Relaxed structures: Pd3Sn2S2

In Pd3Sn2S2, one Sn atom in 8 was replaced by Sb or Bi. All runs used one cell of 28 atoms, in which the atoms and the lattice relaxed.

Pd3Sn2S2 (I213), relaxed in r2SCAN (our DFT code):
{"group": "I2_13", "cell": {"a": 8.224}, "sites": [["Pd", "12b", 0, 0.25, 0.962], ["S", "8a", 0.0315, 0.4685, 0.5315], ["Sn", "8a", 0.2475, 0.2525, 0.7475]]}

Pd3Sn2S2 (I213), relaxed in PBEsol (our DFT code):
{"group": "I2_13", "cell": {"a": 8.112}, "sites": [["Pd", "12b", 0, 0.25, 0.9684], ["S", "8a", 0.0338, 0.4662, 0.5338], ["Sn", "8a", 0.2495, 0.2495, 0.2495]]}

Pd3Sn2S2 (I213), relaxed in GAM (VASP):
{"group": "I2_13", "cell": {"a": 8.498}, "sites": [["Pd", "12b", 0, 0.25, 0.9798], ["S", "8a", 0.0247, 0.4753, 0.5247], ["Sn", "8a", 0.2396, 0.2396, 0.2396]]}

Pd3Sn2S2 (I213), relaxed in HSE06 (our DFT code):
{"group": "I2_13", "cell": {"a": 8.204}, "sites": [["Pd", "12b", 0, 0.25, 0.9637], ["S", "8a", 0.0308, 0.4692, 0.5308], ["Sn", "8a", 0.2472, 0.2528, 0.7472]]}

Pd3Sn2S2 (I213), relaxed in HSE12s (our DFT code):
{"group": "I2_13", "cell": {"a": 8.197}, "sites": [["Pd", "12b", 0, 0.25, 0.9631], ["S", "8a", 0.0305, 0.4695, 0.5305], ["Sn", "8a", 0.2466, 0.2534, 0.7466]]}

Sb substituting for Sn in Pd3Sn2S2 (I213), 1 in 8, relaxed in r2SCAN (our DFT code) (doubtful: the cells may differ in a second way, such as a distortion that only some of them made, so their differences needn't come from the stated change):
{"group": "R3", "cell": {"a": 11.627, "c": 14.447}, "sites": [["Pd", "9b", 0.0112, 0.7771, 0.7352], ["Pd", "9b", 0.0148, 0.7738, 0.2344], ["Pd", "9b", 0.0663, 0.1788, 0.4292], ["Pd", "9b", 0.0687, 0.1778, 0.9324], ["S", "3a", 0, 0, 0.0339], ["S", "3a", 0, 0, 0.5285], ["S", "9b", 0.1437, 0.3511, 0.3223], ["S", "9b", 0.1459, 0.3491, 0.8241], ["Sb", "3a", 0, 0, 0.7742], ["Sn", "3a", 0, 0, 0.2267], ["Sn", "9b", 0.0188, 0.4849, 0.2581], ["Sn", "9b", 0.153, 0.8099, 0.0765]]}

Sb substituting for Sn in Pd3Sn2S2 (I213), 1 in 8, relaxed in PBEsol (our DFT code):
{"group": "R3", "cell": {"a": 11.412, "c": 14.242}, "sites": [["Pd", "9b", 0.0093, 0.7713, 0.7368], ["Pd", "9b", 0.0106, 0.7673, 0.2383], ["Pd", "9b", 0.0708, 0.1759, 0.4262], ["Pd", "9b", 0.071, 0.1754, 0.9293], ["S", "3a", 0, 0, 0.037], ["S", "3a", 0, 0, 0.5326], ["S", "9b", 0.1416, 0.3536, 0.3211], ["S", "9b", 0.143, 0.352, 0.8225], ["Sb", "3a", 0, 0, 0.7641], ["Sn", "3a", 0, 0, 0.2478], ["Sn", "9b", 0.0052, 0.4996, 0.2497], ["Sn", "9b", 0.1627, 0.829, 0.0823]]}

Sb substituting for Sn in Pd3Sn2S2 (I213), 1 in 8, relaxed in GAM (VASP):
{"group": "R3", "cell": {"a": 11.989, "c": 14.779}, "sites": [["Pd", "9b", 0.0024, 0.7674, 0.7434], ["Pd", "9b", 0.0096, 0.7617, 0.2429], ["Pd", "9b", 0.0744, 0.1736, 0.4213], ["Pd", "9b", 0.078, 0.1713, 0.9241], ["S", "3a", 0, 0, 0.0275], ["S", "3a", 0, 0, 0.5223], ["S", "9b", 0.1472, 0.3505, 0.3239], ["S", "9b", 0.1521, 0.348, 0.8255], ["Sb", "3a", 0, 0, 0.7714], ["Sn", "3a", 0, 0, 0.2588], ["Sn", "9b", 0.1557, 0.8146, 0.0788], ["Sn", "9b", 0.1614, 0.8236, 0.58]]}

Sb substituting for Sn in Pd3Sn2S2 (I213), 1 in 8, relaxed in HSE06 (our DFT code) (doubtful: the cells may differ in a second way, such as a distortion that only some of them made, so their differences needn't come from the stated change):
{"group": "R3", "cell": {"a": 11.586, "c": 14.417}, "sites": [["Pd", "9b", 0.0099, 0.7759, 0.7364], ["Pd", "9b", 0.0146, 0.7717, 0.2346], ["Pd", "9b", 0.0664, 0.1777, 0.4283], ["Pd", "9b", 0.0694, 0.1768, 0.9317], ["S", "3a", 0, 0, 0.0335], ["S", "3a", 0, 0, 0.5283], ["S", "9b", 0.1437, 0.3506, 0.3226], ["S", "9b", 0.1459, 0.3486, 0.8242], ["Sb", "3a", 0, 0, 0.7731], ["Sn", "3a", 0, 0, 0.2289], ["Sn", "9b", 0.0186, 0.4861, 0.2578], ["Sn", "9b", 0.1538, 0.812, 0.0765]]}

Sb substituting for Sn in Pd3Sn2S2 (I213), 1 in 8, relaxed in HSE12s (our DFT code) (doubtful: the cells may differ in a second way, such as a distortion that only some of them made, so their differences needn't come from the stated change):
{"group": "R3", "cell": {"a": 11.602, "c": 14.383}, "sites": [["Pd", "9b", 0.0108, 0.7774, 0.7369], ["Pd", "9b", 0.0151, 0.7729, 0.2341], ["Pd", "9b", 0.0656, 0.1777, 0.4282], ["Pd", "9b", 0.0698, 0.1778, 0.932], ["S", "3a", 0, 0, 0.0324], ["S", "3a", 0, 0, 0.5276], ["S", "9b", 0.1451, 0.3507, 0.323], ["S", "9b", 0.1463, 0.3489, 0.8245], ["Sb", "3a", 0, 0, 0.7752], ["Sn", "3a", 0, 0, 0.2243], ["Sn", "9b", 0.0211, 0.4831, 0.2592], ["Sn", "9b", 0.1522, 0.8083, 0.0755]]}

Bi substituting for Sn in Pd3Sn2S2 (I213), 1 in 8, relaxed in r2SCAN (VASP) (doubtful):
{"group": "R3", "cell": {"a": 11.679, "c": 14.355}, "sites": [["Bi", "3a", 0, 0, 0.746], ["Pd", "9b", 0.0127, 0.7748, 0.2365], ["Pd", "9b", 0.0139, 0.7679, 0.7343], ["Pd", "9b", 0.0653, 0.1766, 0.9288], ["Pd", "9b", 0.0679, 0.1778, 0.43], ["S", "3a", 0, 0, 0.0312], ["S", "3a", 0, 0, 0.5301], ["S", "9b", 0.1457, 0.3514, 0.3238], ["S", "9b", 0.1459, 0.3516, 0.8238], ["Sn", "3a", 0, 0, 0.2602], ["Sn", "9b", 0.016, 0.4859, 0.7574], ["Sn", "9b", 0.1563, 0.8161, 0.5762]]}

Bi substituting for Sn in Pd3Sn2S2 (I213), 1 in 8, relaxed in PBEsol (our DFT code):
{"group": "R3", "cell": {"a": 11.459, "c": 14.215}, "sites": [["Bi", "3a", 0, 0, 0.7518], ["Pd", "9b", 0.0102, 0.7682, 0.239], ["Pd", "9b", 0.0109, 0.7626, 0.7364], ["Pd", "9b", 0.0707, 0.1761, 0.9294], ["Pd", "9b", 0.0718, 0.1768, 0.4276], ["S", "3a", 0, 0, 0.036], ["S", "3a", 0, 0, 0.5324], ["S", "9b", 0.1425, 0.3538, 0.3222], ["S", "9b", 0.1435, 0.3523, 0.8232], ["Sn", "3a", 0, 0, 0.2507], ["Sn", "9b", 0.0024, 0.4986, 0.7516], ["Sn", "9b", 0.1638, 0.8288, 0.5803]]}

Bi substituting for Sn in Pd3Sn2S2 (I213), 1 in 8, relaxed in GAM (VASP):
{"group": "R3", "cell": {"a": 12.073, "c": 14.685}, "sites": [["Bi", "3a", 0, 0, 0.7578], ["Pd", "9b", 0.0067, 0.7613, 0.2436], ["Pd", "9b", 0.0083, 0.7601, 0.7426], ["Pd", "9b", 0.0758, 0.1739, 0.9235], ["Pd", "9b", 0.077, 0.174, 0.4246], ["S", "3a", 0, 0, 0.024], ["S", "3a", 0, 0, 0.5249], ["S", "9b", 0.1508, 0.3495, 0.326], ["S", "9b", 0.151, 0.3505, 0.8259], ["Sn", "3a", 0, 0, 0.2603], ["Sn", "9b", 0.1596, 0.816, 0.578], ["Sn", "9b", 0.1618, 0.8201, 0.08]]}

Bi substituting for Sn in Pd3Sn2S2 (I213), 1 in 8, relaxed in HSE06 (our DFT code) (doubtful: the cells may differ in a second way, such as a distortion that only some of them made, so their differences needn't come from the stated change):
{"group": "R3", "cell": {"a": 11.64, "c": 14.286}, "sites": [["Bi", "3a", 0, 0, 0.7464], ["Pd", "9b", 0.0115, 0.7728, 0.2376], ["Pd", "9b", 0.014, 0.7675, 0.735], ["Pd", "9b", 0.0664, 0.1762, 0.9286], ["Pd", "9b", 0.0696, 0.1775, 0.4294], ["S", "3a", 0, 0, 0.0315], ["S", "3a", 0, 0, 0.5299], ["S", "9b", 0.1453, 0.3513, 0.8241], ["S", "9b", 0.1461, 0.3517, 0.324], ["Sn", "3a", 0, 0, 0.2552], ["Sn", "9b", 0.0132, 0.4873, 0.7569], ["Sn", "9b", 0.1582, 0.819, 0.5767]]}

Bi substituting for Sn in Pd3Sn2S2 (I213), 1 in 8, relaxed in HSE12s (our DFT code) (doubtful: the cells may differ in a second way, such as a distortion that only some of them made, so their differences needn't come from the stated change):
{"group": "R3", "cell": {"a": 11.669, "c": 14.229}, "sites": [["Bi", "3a", 0, 0, 0.7433], ["Pd", "9b", 0.0119, 0.7748, 0.2376], ["Pd", "9b", 0.0142, 0.7689, 0.7346], ["Pd", "9b", 0.0657, 0.1764, 0.9283], ["Pd", "9b", 0.0691, 0.1778, 0.43], ["S", "3a", 0, 0, 0.0303], ["S", "3a", 0, 0, 0.5297], ["S", "9b", 0.1463, 0.3513, 0.8241], ["S", "9b", 0.1465, 0.3511, 0.3242], ["Sn", "3a", 0, 0, 0.2585], ["Sn", "9b", 0.0167, 0.483, 0.7588], ["Sn", "9b", 0.156, 0.8138, 0.5751]]}
